Relaxed point defects in CdPd3S4 (P42/m)

Each is one defect in a periodic cell, named by the atoms that it adds and removes. Nearby atoms may have rearranged, and its site needn't be the most stable one. Unless it was free, the lattice is the bulk crystal's, which may come from another functional.

One Pd vacancy (Cd6Pd17S24), relaxed in r2SCAN+rVV10:
47
Lattice="0 6.7648 -6.5439 6.7648 0 -6.5439 -6.7648 -6.7648 -6.5439" pbc="T T T"
Cd -0.031 0.123 -17.917
Cd 0.045 -0.043 -14.805
S -1.206 -2.243 -14.6
S 1.232 2.192 -14.617
Pd 0.229 -3.465 -13.082
Pd -2.961 -1.914 -13.075
Pd 3.028 1.861 -13.086
Pd -0.042 3.355 -13.078
Pd 3.736 4.918 -13.077
S -1.223 -2.42 -11.555
S 5.487 4.574 -11.554
S 1.463 -4.597 -11.508
S 1.337 2.258 -11.544
S -4.466 -1.275 -11.425
S -2.359 -5.423 -11.293
S 2.246 -1.34 -11.306
Cd 0.028 -0.063 -11.322
S -2.092 1.25 -11.35
S 4.514 1.356 -11.346
S 2.287 5.424 -11.33
Pd -4.931 -2.976 -9.918
Pd -2.097 -3.673 -9.783
Pd 1.786 -3.09 -9.791
Pd -3.318 -0.014 -9.841
Pd 3.4 0.008 -9.791
Pd -1.805 3.002 -9.813
Pd 4.978 3.085 -9.82
Pd 1.871 3.707 -9.815
S -5.279 -4.519 -8.253
S -4.483 -1.313 -8.296
S 2.244 -1.342 -8.259
S -2.241 1.311 -8.263
S 4.578 1.353 -8.26
Cd -0.01 -0.02 -8.152
S 2.242 5.399 -8.204
S -3.176 -5.041 -8.107
S -1.359 -2.247 -8.068
S 1.313 2.22 -8.112
S -1.351 4.52 -8.113
Pd -0.009 3.398 -6.585
Pd -3.041 -1.818 -6.528
Pd 3.032 1.864 -6.548
S 1.291 2.26 -5.059
S -1.324 -2.248 -4.986
Cd 0.004 -0.016 -4.895
Pd 3.26 0.044 -3.201
Cd 0.004 -0.04 -1.575
